Relaxed structures: P-4m2 AlGaAs2(100) [zincblende (110)] on Pnma Sb2Se3(100)

2 cells of AlGaAs2(100) on 1 of Sb2Se3(100), with [010] along [010]; the film is strained by +2.6% and −0.1% in the plane and −0.8% along its normal. The learned potential PET-MAD placed the film on the substrate, for up to three pairs of terminations. DFT then relaxed up to 6 Å on each side of the interface, with the rest of the substrate held and the rest of the film rigid, and the same atoms of each slab alone.

The interface (12 Al, 24 As, 12 Ga, 16 Sb and 24 Se atoms), relaxed in r2SCAN+rVV10:
88
Lattice="3.9915 0 0 0 11.6356 0 0 0 60.48" pbc="T T F"
Se 0.994 2.22 6.585
Se 2.988 5.281 7.402
Sb 2.986 0.526 7.457
Sb 0.992 4.043 8.647
Se 0.998 10.084 8.581
Sb 2.988 7.879 9.564
Se 2.992 1.492 9.835
Se 0.994 6.416 10.666
Sb 0.993 11.212 10.91
Se 2.994 9.385 11.735
Se 0.998 3.567 12.689
Sb 2.994 5.378 13.468
Se 2.994 0.633 13.68
Se 0.998 7.304 14.57
Sb 0.998 1.996 14.85
Sb 2.994 9.64 15.57
Se 2.994 4.331 15.85
Se 0.998 11.002 16.74
Sb 0.998 6.258 16.952
Se 2.994 8.068 17.731
Se 0.998 2.251 18.686
Sb 2.994 0.44 19.465
Se 2.994 5.184 19.677
Se 0.998 10.149 20.566
Sb 0.998 3.822 20.847
Sb 2.994 7.814 21.566
Se 2.994 1.487 21.847
Se 0.998 6.451 22.736
Sb 0.998 11.196 22.948
Se 2.994 9.385 23.728
Se 0.951 3.681 24.744
Sb 2.907 5.663 25.486
Se 2.963 0.495 25.831
Se 0.951 7.461 26.469
Sb 0.966 2.018 26.724
Se 2.945 4.502 27.896
Sb 0.949 6.262 28.801
Se 2.95 0.763 29.61
Sb 0.953 10.386 29.612
Se 2.95 8.121 30.026
As 0.956 5.097 31.699
Al 2.95 0.638 32.042
Al 2.952 6.51 31.974
As 0.954 10.881 32.209
As 2.952 2.283 33.832
Ga 0.956 3.747 33.751
As 2.951 7.922 33.97
Ga 0.956 9.297 34.059
Al 2.951 0.774 35.827
As 0.956 5.056 35.864
Al 2.951 6.477 35.928
As 0.955 10.942 35.88
As 2.951 2.176 37.86
Ga 0.955 3.635 37.86
As 2.951 7.994 37.86
Ga 0.955 9.453 37.86
Al 2.951 0.726 39.841
As 0.957 5.103 39.841
Al 2.951 6.543 39.841
As 0.957 10.921 39.841
As 2.951 2.176 41.822
Ga 0.955 3.635 41.822
As 2.951 7.994 41.822
Ga 0.955 9.453 41.822
Al 2.951 0.726 43.804
As 0.957 5.103 43.804
Al 2.951 6.543 43.804
As 0.957 10.921 43.804
As 2.951 2.176 45.785
Ga 0.955 3.635 45.785
As 2.951 7.994 45.785
Ga 0.955 9.453 45.785
Al 2.951 0.726 47.766
As 0.957 5.103 47.766
Al 2.951 6.543 47.766
As 0.957 10.921 47.766
Ga 0.959 3.622 49.726
Ga 0.959 9.44 49.726
As 2.956 2.156 49.764
As 2.956 7.974 49.764
As 0.961 5.114 51.709
As 0.961 10.931 51.709
Al 2.958 0.738 51.816
Al 2.958 6.556 51.816
Ga 0.958 3.218 53.222
Ga 0.958 9.036 53.222
As 2.955 2.038 53.912
As 2.955 7.856 53.912

The strained slab of P-4m2 AlGaAs2(100) [zincblende (110)] alone (12 Al, 24 As and 12 Ga atoms), relaxed in r2SCAN+rVV10:
48
Lattice="3.9915 0 0 0 11.6356 0 0 0 35.84" pbc="T T F"
As 0.952 4.934 6.809
As 0.951 10.752 6.808
Al 2.947 0.308 7.475
Al 2.948 6.126 7.477
Ga 0.954 3.652 8.923
Ga 0.954 9.47 8.921
As 2.95 2.197 8.999
As 2.95 8.015 9
Al 2.95 0.717 10.995
As 0.954 5.073 10.967
Al 2.95 6.535 10.996
As 0.955 10.89 10.967
As 2.951 2.178 12.968
Ga 0.954 3.637 12.968
As 2.951 7.996 12.968
Ga 0.954 9.455 12.968
Al 2.95 0.728 14.95
As 0.956 5.105 14.949
Al 2.95 6.545 14.95
As 0.956 10.923 14.949
As 2.951 2.178 16.931
Ga 0.954 3.637 16.931
As 2.951 7.996 16.931
Ga 0.954 9.455 16.931
Al 2.95 0.728 18.912
As 0.956 5.105 18.912
Al 2.95 6.545 18.912
As 0.956 10.923 18.912
As 2.951 2.178 20.893
Ga 0.954 3.637 20.893
As 2.951 7.996 20.893
Ga 0.954 9.455 20.893
Al 2.95 0.728 22.875
As 0.956 5.105 22.874
Al 2.95 6.545 22.875
As 0.956 10.923 22.874
Ga 0.959 3.624 24.834
Ga 0.959 9.442 24.834
As 2.955 2.158 24.872
As 2.955 7.976 24.872
As 0.96 5.116 26.817
As 0.96 10.934 26.817
Al 2.957 0.74 26.924
Al 2.957 6.558 26.924
Ga 0.957 3.221 28.33
Ga 0.957 9.038 28.33
As 2.954 2.041 29.021
As 2.954 7.858 29.021

The interface (12 Al, 24 As, 12 Ga, 16 Sb and 24 Se atoms), relaxed in r2SCAN+rVV10:
88
Lattice="3.9915 0 0 0 11.6356 0 0 0 61.44" pbc="T T F"
Se 0.994 2.22 6.86
Sb 2.986 0.526 7.732
Se 2.988 5.281 7.677
Sb 0.992 4.043 8.922
Se 0.998 10.084 8.856
Sb 2.988 7.879 9.839
Se 2.992 1.492 10.11
Se 0.994 6.416 10.942
Sb 0.993 11.212 11.185
Se 2.994 9.385 12.01
Se 0.998 3.567 12.964
Sb 2.994 5.378 13.743
Se 2.994 0.633 13.956
Se 0.998 7.304 14.845
Sb 0.998 1.996 15.126
Sb 2.994 9.64 15.845
Se 2.994 4.331 16.125
Se 0.998 11.002 17.015
Sb 0.998 6.258 17.227
Se 2.994 8.068 18.006
Se 0.998 2.251 18.961
Sb 2.994 0.44 19.74
Se 2.994 5.184 19.952
Se 0.998 10.149 20.842
Sb 0.998 3.822 21.122
Sb 2.994 7.814 21.841
Se 2.994 1.487 22.122
Se 0.998 6.451 23.011
Sb 0.998 11.196 23.224
Se 2.994 9.385 24.003
Se 0.979 3.73 25.018
Se 2.975 0.779 25.89
Sb 2.965 5.637 25.955
Se 0.979 7.327 27.085
Sb 0.98 2.313 27.17
Sb 2.971 10.235 27.445
Se 2.975 4.212 28.182
Se 0.976 10.991 29.019
Sb 0.984 6.241 29.579
Se 2.979 7.873 30.465
As 0.994 11.001 32.418
As 0.991 5.223 32.465
Ga 2.986 6.607 32.76
Ga 2.989 0.545 33.09
Al 0.993 3.869 34.504
Al 0.994 9.688 34.513
As 2.989 2.436 34.584
As 2.989 8.248 34.567
As 0.994 5.311 36.521
Ga 2.99 6.771 36.541
As 0.994 11.126 36.535
Ga 2.99 0.941 36.574
As 2.99 2.417 38.524
Al 0.993 3.857 38.524
As 2.99 8.235 38.524
Al 0.993 9.675 38.524
Ga 2.988 0.949 40.505
As 0.993 5.307 40.505
Ga 2.988 6.767 40.505
As 0.993 11.125 40.505
As 2.99 2.417 42.486
Al 0.993 3.857 42.487
As 2.99 8.235 42.486
Al 0.993 9.675 42.487
Ga 2.988 0.949 44.468
As 0.993 5.307 44.468
Ga 2.988 6.767 44.468
As 0.993 11.125 44.468
As 2.99 2.417 46.449
Al 0.993 3.857 46.449
As 2.99 8.235 46.449
Al 0.993 9.675 46.449
Ga 2.988 0.949 48.43
As 0.993 5.307 48.43
Ga 2.988 6.767 48.43
As 0.993 11.125 48.43
As 2.99 2.39 50.423
Al 0.994 3.843 50.4
As 2.99 8.207 50.423
Al 0.994 9.661 50.4
As 0.999 5.321 52.385
As 0.999 11.139 52.385
Ga 2.996 0.96 52.467
Ga 2.996 6.778 52.467
Al 0.992 3.44 53.92
Al 0.992 9.258 53.92
As 2.99 2.244 54.577
As 2.99 8.062 54.577

The strained slab of P-4m2 AlGaAs2(100) [zincblende (110)] alone (12 Al, 24 As and 12 Ga atoms), relaxed in r2SCAN+rVV10:
48
Lattice="3.9915 0 0 0 11.6356 0 0 0 35.84" pbc="T T F"
As 0.993 5.183 6.817
As 0.993 11.001 6.817
Ga 2.988 0.545 7.51
Ga 2.988 6.362 7.511
Al 0.994 3.883 8.917
Al 0.994 9.701 8.916
As 2.99 2.437 9.018
As 2.989 8.255 9.018
Ga 2.99 0.945 11.005
As 0.995 5.302 10.966
Ga 2.99 6.762 11.005
As 0.995 11.12 10.965
As 2.989 2.421 12.966
Al 0.993 3.861 12.966
As 2.989 8.239 12.966
Al 0.993 9.679 12.966
Ga 2.987 0.953 14.947
As 0.993 5.312 14.947
Ga 2.987 6.771 14.947
As 0.993 11.129 14.947
As 2.989 2.421 16.928
Al 0.993 3.861 16.928
As 2.989 8.239 16.928
Al 0.993 9.679 16.928
Ga 2.987 0.953 18.909
As 0.993 5.312 18.909
Ga 2.987 6.771 18.909
As 0.993 11.129 18.909
As 2.989 2.421 20.891
Al 0.993 3.861 20.891
As 2.989 8.239 20.891
Al 0.993 9.679 20.891
Ga 2.987 0.953 22.872
As 0.993 5.312 22.872
Ga 2.987 6.771 22.872
As 0.993 11.129 22.872
Al 0.993 3.847 24.842
Al 0.993 9.665 24.842
As 2.989 2.394 24.864
As 2.989 8.212 24.864
As 0.998 5.325 26.827
As 0.998 11.143 26.827
Ga 2.995 0.964 26.908
Ga 2.995 6.782 26.908
Al 0.991 3.444 28.361
Al 0.991 9.262 28.361
As 2.989 2.248 29.018
As 2.989 8.066 29.018
